Relaxed structures from a DFT study of Pt on Au's site at the top of the slip by 1/6[11-2] on (111) in Au (Fm-3m)

They can include metastable forms and reference structures, such as a clean host or a free molecule. Learned potentials proposed many of the starting structures, and made any amorphous part.

A guest at one site (Au107Pt), relaxed in r2SCAN with the slip held:
108
Lattice="8.7494 -5.0515 0 0 10.1029 0 0.802 0.4631 21.5242" pbc="T T T"
Au 5.829 -1.682 1.146
Au 8.748 -1.684 1.143
Au 1.458 0.842 1.143
Au 4.374 0.842 1.143
Au 7.292 0.842 1.143
Au 2.917 3.367 1.143
Au 5.837 3.37 1.147
Au 8.75 3.368 1.143
Au 1.458 5.889 1.146
Au 4.375 5.894 1.143
Au 7.291 5.893 1.143
Au 2.916 8.418 1.143
Au 8.748 -3.367 3.526
Au 4.366 -0.836 3.535
Au 7.287 -0.84 3.523
Au 2.918 1.685 3.527
Au 5.837 1.686 3.523
Au 8.749 1.681 3.524
Au 1.459 4.199 3.535
Au 4.378 4.212 3.523
Au 7.3 4.214 3.538
Au 2.916 6.731 3.523
Au 5.83 6.737 3.524
Au 1.458 9.26 3.526
Au 7.278 -2.519 5.899
Au 2.906 0.006 5.917
Au 5.825 0.008 5.911
Au 8.746 -0.007 5.907
Au 1.458 2.514 5.917
Au 4.388 2.533 5.9
Au 7.3 2.529 5.913
Au 2.92 5.041 5.911
Au 5.84 5.058 5.913
Au 8.76 5.058 5.918
Au 1.457 7.563 5.899
Au 4.367 7.578 5.907
Au 5.829 -1.683 8.293
Au 8.754 -1.701 8.284
Pt 1.463 0.844 8.273
Au 4.346 0.842 8.299
Au 7.289 0.845 8.294
Au 2.903 3.343 8.299
Au 5.834 3.368 8.297
Au 8.769 3.392 8.3
Au 1.457 5.89 8.293
Au 4.376 5.89 8.294
Au 7.322 5.898 8.3
Au 2.904 8.432 8.284
Au 6.632 -2.902 10.746
Au 2.246 -0.364 10.712
Au 5.177 -0.378 10.746
Au 8.1 -0.385 10.738
Au 0.807 2.127 10.712
Au 6.639 2.144 10.749
Au 2.261 4.672 10.746
Au 5.176 4.677 10.749
Au 0.803 7.195 10.746
Au 3.717 7.207 10.738
Au 3.728 2.152 10.752
Au 8.086 4.669 10.753
Au 5.179 -2.065 13.134
Au 8.104 -2.066 13.12
Au 0.804 0.464 13.129
Au 3.715 0.46 13.128
Au 6.635 0.459 13.134
Au 2.256 2.988 13.128
Au 5.173 2.987 13.137
Au 8.093 2.988 13.137
Au 0.802 5.517 13.134
Au 3.715 5.516 13.134
Au 6.634 5.514 13.137
Au 2.263 8.051 13.12
Au 8.095 -3.746 15.514
Au 3.719 -1.221 15.515
Au 6.638 -1.223 15.513
Au 2.261 1.306 15.515
Au 5.176 1.303 15.517
Au 8.093 1.305 15.516
Au 0.802 3.831 15.515
Au 3.716 3.831 15.517
Au 6.633 3.83 15.517
Au 2.26 6.36 15.513
Au 5.176 6.356 15.516
Au 0.803 8.883 15.514
Au 6.635 -2.905 17.898
Au 2.261 -0.379 17.899
Au 5.177 -0.379 17.9
Au 8.093 -0.379 17.899
Au 0.802 2.147 17.899
Au 3.719 2.147 17.9
Au 6.635 2.147 17.9
Au 2.26 4.673 17.9
Au 5.176 4.673 17.9
Au 8.093 4.672 17.898
Au 0.802 7.199 17.898
Au 3.718 7.198 17.899
Au 5.177 -2.063 20.283
Au 8.093 -2.062 20.284
Au 0.802 0.463 20.282
Au 3.718 0.463 20.283
Au 6.635 0.463 20.285
Au 2.26 2.989 20.283
Au 5.178 2.989 20.285
Au 8.093 2.989 20.283
Au 0.802 5.515 20.283
Au 3.718 5.514 20.285
Au 6.635 5.515 20.283
Au 2.26 8.039 20.284

A guest at one site (Au107Pt), relaxed in r2SCAN with the slip held:
108
Lattice="8.7494 -5.0515 0 0 10.1029 0 0.802 0.4631 21.5242" pbc="T T T"
Au 5.833 -1.688 1.141
Au 8.746 -1.682 1.142
Au 4.375 0.841 1.148
Au 2.916 3.368 1.148
Au 5.834 3.368 1.147
Au 8.753 3.37 1.141
Au 1.454 5.895 1.141
Au 7.295 5.895 1.141
Au 2.917 8.415 1.142
Au 1.468 0.847 1.155
Au 7.282 0.848 1.155
Au 4.375 5.882 1.155
Au 8.755 -3.361 3.527
Au 4.375 -0.857 3.517
Au 7.282 -0.84 3.527
Au 2.928 1.69 3.54
Au 5.821 1.691 3.54
Au 8.743 1.691 3.527
Au 1.445 4.217 3.517
Au 4.375 4.196 3.54
Au 7.304 4.217 3.517
Au 2.914 6.726 3.527
Au 5.836 6.726 3.527
Au 1.467 9.263 3.527
Au 7.292 -2.525 5.904
Au 2.927 0.018 5.904
Au 5.823 0.02 5.902
Au 8.75 0 5.903
Au 1.479 2.526 5.904
Pt 4.371 2.524 5.894
Au 7.27 2.527 5.903
Au 2.928 5.033 5.902
Au 5.823 5.032 5.903
Au 8.75 5.052 5.904
Au 1.459 7.577 5.904
Au 4.375 7.578 5.903
Au 5.836 -1.675 8.285
Au 8.758 -1.691 8.29
Au 1.444 0.834 8.298
Au 7.306 0.833 8.295
Au 4.379 0.859 8.27
Au 2.934 3.363 8.27
Au 5.814 3.357 8.27
Au 8.739 3.361 8.29
Au 1.467 5.891 8.285
Au 4.374 5.911 8.295
Au 7.28 5.888 8.29
Au 2.915 8.43 8.29
Au 6.631 -2.902 10.743
Au 2.259 -0.38 10.748
Au 5.171 -0.37 10.73
Au 8.092 -0.381 10.746
Au 0.801 2.147 10.748
Au 3.719 2.147 10.738
Au 6.637 2.153 10.736
Au 2.265 4.664 10.73
Au 5.183 4.671 10.736
Au 8.095 4.673 10.744
Au 0.803 7.193 10.743
Au 3.716 7.199 10.746
Au 5.176 -2.059 13.132
Au 8.092 -2.062 13.135
Au 0.8 0.462 13.136
Au 3.719 0.464 13.133
Au 6.634 0.464 13.129
Au 2.262 2.989 13.133
Au 5.177 2.989 13.132
Au 8.094 2.987 13.135
Au 0.804 5.512 13.132
Au 3.719 5.514 13.129
Au 6.634 5.516 13.135
Au 2.26 8.039 13.135
Au 8.093 -3.746 15.519
Au 3.719 -1.22 15.517
Au 6.634 -1.22 15.517
Au 2.26 1.305 15.517
Au 5.177 1.305 15.517
Au 8.093 1.305 15.517
Au 0.802 3.83 15.517
Au 3.718 3.831 15.517
Au 6.635 3.831 15.518
Au 2.26 6.356 15.517
Au 5.176 6.357 15.517
Au 0.802 8.881 15.519
Au 6.635 -2.905 17.902
Au 2.261 -0.379 17.902
Au 5.177 -0.38 17.902
Au 8.093 -0.379 17.901
Au 0.803 2.147 17.902
Au 3.718 2.147 17.9
Au 6.635 2.147 17.901
Au 2.26 4.673 17.902
Au 5.177 4.673 17.901
Au 8.094 4.673 17.903
Au 0.802 7.198 17.902
Au 3.718 7.198 17.901
Au 5.177 -2.067 20.288
Au 8.094 -2.062 20.285
Au 0.806 0.465 20.288
Au 3.72 0.463 20.286
Au 6.634 0.463 20.286
Au 2.261 2.99 20.286
Au 5.176 2.989 20.286
Au 8.092 2.989 20.286
Au 0.798 5.517 20.288
Au 3.718 5.514 20.286
Au 6.635 5.514 20.286
Au 2.261 8.041 20.285

A guest at one site (Au107Pt), relaxed in r2SCAN with the slip held:
108
Lattice="8.7494 -5.0515 0 0 10.1029 0 0.802 0.4631 21.5242" pbc="T T T"
Au 5.824 -1.682 1.146
Au 8.737 -1.677 1.136
Au 7.285 0.849 1.146
Au 5.846 3.375 1.136
Au 8.758 3.37 1.146
Au 1.456 5.884 1.146
Au 4.377 5.884 1.146
Au 7.297 5.9 1.146
Au 2.916 8.405 1.136
Au 1.471 0.849 1.161
Au 4.362 0.849 1.161
Au 2.917 3.353 1.161
Au 8.77 -3.368 3.522
Au 4.364 -0.823 3.521
Au 7.291 -0.842 3.521
Pt 2.916 1.684 3.52
Au 5.812 1.684 3.521
Au 8.75 1.683 3.521
Au 1.469 4.191 3.521
Au 4.365 4.191 3.521
Au 7.291 4.21 3.521
Au 2.916 6.735 3.521
Au 5.833 6.736 3.521
Au 1.468 9.279 3.522
Au 7.298 -2.532 5.898
Au 2.916 0.015 5.882
Au 5.845 -0.007 5.907
Au 8.759 -0.002 5.897
Au 1.471 2.518 5.882
Au 4.362 2.518 5.882
Au 7.285 2.519 5.898
Au 5.824 5.05 5.898
Au 8.736 5.044 5.908
Au 2.916 5.066 5.907
Au 1.456 7.586 5.898
Au 4.377 7.587 5.897
Au 5.838 -1.685 8.292
Au 8.761 -1.688 8.276
Au 1.456 0.841 8.284
Au 4.375 0.841 8.285
Au 7.295 0.839 8.29
Au 2.916 3.368 8.285
Au 5.821 3.361 8.276
Au 8.745 3.366 8.293
Au 1.46 5.899 8.292
Au 4.374 5.898 8.29
Au 7.287 5.891 8.293
Au 2.918 8.431 8.276
Au 6.633 -2.905 10.745
Au 2.26 -0.379 10.741
Au 5.179 -0.377 10.745
Au 8.094 -0.383 10.739
Au 0.802 2.147 10.741
Au 3.718 2.147 10.743
Au 6.635 2.149 10.74
Au 2.263 4.673 10.745
Au 5.179 4.672 10.74
Au 8.093 4.672 10.747
Au 0.8 7.197 10.745
Au 3.716 7.201 10.739
Au 5.176 -2.063 13.135
Au 8.093 -2.063 13.134
Au 0.802 0.463 13.135
Au 3.719 0.463 13.135
Au 6.636 0.464 13.135
Au 2.26 2.989 13.135
Au 5.177 2.989 13.134
Au 8.093 2.988 13.137
Au 0.802 5.514 13.135
Au 3.719 5.515 13.135
Au 6.635 5.515 13.137
Au 2.26 8.04 13.134
Au 8.094 -3.746 15.52
Au 3.719 -1.222 15.521
Au 6.635 -1.221 15.519
Au 2.26 1.305 15.519
Au 5.177 1.305 15.52
Au 8.093 1.305 15.52
Au 0.801 3.831 15.521
Au 3.719 3.831 15.52
Au 6.635 3.831 15.52
Au 2.26 6.356 15.519
Au 5.177 6.356 15.52
Au 0.803 8.882 15.52
Au 6.635 -2.904 17.903
Au 2.261 -0.378 17.905
Au 5.176 -0.379 17.904
Au 8.089 -0.377 17.906
Au 0.803 2.148 17.905
Au 3.718 2.147 17.905
Au 6.634 2.147 17.904
Au 2.26 4.672 17.904
Au 5.177 4.672 17.904
Au 8.097 4.675 17.906
Au 0.802 7.199 17.903
Au 3.718 7.194 17.906
Au 5.176 -2.067 20.284
Au 8.09 -2.06 20.284
Au 0.812 0.469 20.298
Au 3.719 0.463 20.291
Au 6.625 0.469 20.298
Au 2.26 2.989 20.291
Au 5.177 2.989 20.291
Au 8.096 2.991 20.283
Au 0.798 5.516 20.284
Au 3.719 5.503 20.298
Au 6.638 5.516 20.283
Au 2.261 8.036 20.284

A guest at one site (Au107Pt), relaxed in r2SCAN with the slip held:
108
Lattice="8.7494 -5.0515 0 0 10.1029 0 0.802 0.4631 21.5242" pbc="T T T"
Au 5.833 -1.684 1.14
Au 8.76 -1.703 1.14
Pt 1.458 0.842 1.14
Au 4.353 0.842 1.14
Au 7.291 0.842 1.14
Au 2.906 3.349 1.14
Au 5.833 3.368 1.14
Au 8.76 3.386 1.14
Au 1.458 5.893 1.14
Au 4.374 5.894 1.14
Au 7.313 5.893 1.14
Au 2.905 8.438 1.14
Au 8.762 -3.375 3.5
Au 4.384 -0.847 3.523
Au 7.298 -0.844 3.516
Au 2.904 1.677 3.5
Au 5.828 1.679 3.516
Au 8.748 1.691 3.516
Au 1.458 4.221 3.523
Au 4.368 4.208 3.516
Au 7.282 4.204 3.524
Au 2.918 6.743 3.516
Au 5.838 6.73 3.516
Au 1.458 9.276 3.5
Au 7.299 -2.531 5.889
Au 2.916 0 5.895
Au 5.835 -0.002 5.9
Au 8.75 0.003 5.9
Au 1.458 2.526 5.895
Au 4.366 2.521 5.889
Au 7.289 2.525 5.901
Au 5.831 5.05 5.901
Au 2.916 5.054 5.9
Au 8.75 5.052 5.895
Au 1.458 7.587 5.889
Au 4.377 7.576 5.9
Au 5.836 -1.685 8.287
Au 8.749 -1.684 8.289
Au 1.459 0.842 8.288
Au 4.374 0.841 8.289
Au 7.291 0.842 8.289
Au 2.916 3.367 8.289
Au 5.83 3.366 8.287
Au 8.749 3.368 8.289
Au 1.459 5.897 8.287
Au 4.375 5.893 8.289
Au 7.292 5.893 8.289
Au 2.917 8.419 8.289
Au 6.635 -2.904 10.745
Au 2.26 -0.379 10.745
Au 5.177 -0.379 10.745
Au 8.093 -0.378 10.745
Au 0.802 2.147 10.745
Au 3.719 2.147 10.746
Au 6.635 2.147 10.745
Au 2.26 4.673 10.745
Au 5.177 4.672 10.745
Au 8.092 4.672 10.745
Au 0.802 7.199 10.745
Au 3.719 7.198 10.745
Au 5.177 -2.063 13.138
Au 8.093 -2.062 13.139
Au 0.802 0.463 13.137
Au 3.718 0.463 13.138
Au 6.635 0.463 13.138
Au 2.26 2.989 13.138
Au 5.177 2.989 13.139
Au 8.094 2.989 13.138
Au 0.802 5.515 13.138
Au 3.719 5.514 13.138
Au 6.635 5.515 13.138
Au 2.26 8.04 13.139
Au 8.094 -3.746 15.523
Au 3.718 -1.221 15.523
Au 6.632 -1.219 15.524
Au 2.26 1.305 15.523
Au 5.176 1.305 15.523
Au 8.094 1.305 15.522
Au 0.802 3.83 15.523
Au 3.718 3.83 15.523
Au 6.638 3.832 15.524
Au 2.26 6.353 15.524
Au 5.177 6.357 15.522
Au 0.803 8.882 15.523
Au 6.633 -2.903 17.904
Au 2.26 -0.379 17.909
Au 5.168 -0.374 17.915
Au 8.091 -0.378 17.903
Au 0.802 2.147 17.909
Au 3.718 2.147 17.909
Au 6.637 2.148 17.903
Au 2.26 4.663 17.915
Au 5.179 4.674 17.903
Au 8.101 4.677 17.915
Au 0.802 7.196 17.904
Au 3.718 7.196 17.903
Au 5.169 -2.06 20.288
Au 8.084 -2.057 20.28
Au 0.814 0.47 20.303
Au 3.706 0.47 20.304
Au 6.63 0.468 20.288
Au 2.261 2.974 20.304
Au 5.186 2.994 20.28
Au 8.1 2.991 20.288
Au 0.8 5.507 20.288
Au 3.72 5.507 20.288
Au 6.64 5.52 20.288
Au 2.26 8.029 20.28

A guest at one site (Au107Pt), relaxed in r2SCAN with the slip held:
108
Lattice="8.7494 -5.0515 0 0 10.1029 0 0.802 0.4631 21.5242" pbc="T T T"
Au 5.84 -1.686 1.134
Au 8.749 -1.673 1.142
Au 1.446 0.835 1.119
Au 4.37 0.837 1.134
Au 7.29 0.849 1.134
Au 2.91 3.366 1.134
Au 5.823 3.362 1.142
Au 8.749 3.382 1.118
Au 1.46 5.901 1.134
Au 4.38 5.888 1.134
Au 7.304 5.886 1.118
Au 2.926 8.414 1.142
Au 8.749 -3.368 3.513
Au 4.377 -0.844 3.518
Au 7.292 -0.839 3.519
Au 2.908 1.679 3.507
Au 5.83 1.683 3.519
Au 8.749 1.693 3.507
Au 1.458 4.212 3.518
Au 4.372 4.208 3.519
Au 7.291 4.21 3.513
Au 2.919 6.734 3.519
Au 5.841 6.73 3.507
Au 1.458 9.261 3.513
Au 7.292 -2.526 5.899
Au 2.916 0 5.899
Au 5.832 0 5.9
Au 8.749 0.004 5.897
Au 1.458 2.526 5.899
Au 4.372 2.524 5.897
Au 7.291 2.526 5.899
Au 2.916 5.051 5.9
Au 5.834 5.051 5.899
Au 8.749 5.051 5.898
Au 1.459 7.578 5.899
Au 4.378 7.575 5.897
Au 5.833 -1.684 8.292
Au 8.75 -1.683 8.291
Au 1.458 0.842 8.292
Au 4.374 0.842 8.292
Au 7.291 0.842 8.291
Au 2.917 3.367 8.292
Au 5.832 3.367 8.291
Au 8.75 3.368 8.292
Au 1.458 5.893 8.292
Au 4.374 5.893 8.291
Au 7.291 5.894 8.292
Au 2.917 8.419 8.291
Au 6.634 -2.904 10.749
Au 2.26 -0.379 10.748
Au 5.177 -0.379 10.749
Au 8.093 -0.379 10.748
Au 0.802 2.147 10.748
Au 3.719 2.147 10.749
Au 6.635 2.147 10.748
Au 2.261 4.673 10.749
Au 5.177 4.672 10.748
Au 8.093 4.673 10.748
Au 0.802 7.197 10.749
Au 3.719 7.198 10.748
Au 5.174 -2.061 13.143
Au 8.093 -2.063 13.141
Au 0.802 0.463 13.142
Au 3.718 0.463 13.141
Au 6.635 0.463 13.14
Au 2.26 2.988 13.141
Au 5.179 2.99 13.143
Au 8.094 2.989 13.141
Au 0.802 5.511 13.143
Au 3.719 5.515 13.14
Au 6.635 5.515 13.141
Au 2.26 8.04 13.141
Au 8.093 -3.746 15.527
Au 3.71 -1.216 15.533
Au 6.632 -1.22 15.521
Au 2.26 1.305 15.527
Au 5.179 1.307 15.521
Au 8.094 1.302 15.522
Au 0.802 3.821 15.533
Au 3.721 3.832 15.521
Au 6.643 3.836 15.533
Au 2.26 6.354 15.521
Au 5.175 6.358 15.522
Au 0.802 8.882 15.527
Au 6.625 -2.899 17.898
Au 2.248 -0.371 17.922
Au 5.171 -0.374 17.906
Au 8.091 -0.386 17.906
Au 0.802 2.132 17.922
Au 6.642 2.149 17.906
Au 3.728 2.152 17.898
Au 2.262 4.665 17.906
Au 5.182 4.678 17.906
Au 8.106 4.68 17.921
Au 0.802 7.187 17.898
Au 3.711 7.201 17.906
Au 5.177 -2.063 20.282
Au 8.104 -2.082 20.282
Pt 0.802 0.463 20.282
Au 3.697 0.463 20.282
Au 6.635 0.463 20.282
Au 2.25 2.97 20.282
Au 5.177 2.989 20.282
Au 8.104 3.008 20.282
Au 0.802 5.515 20.282
Au 3.718 5.515 20.282
Au 6.656 5.514 20.282
Au 2.249 8.059 20.282
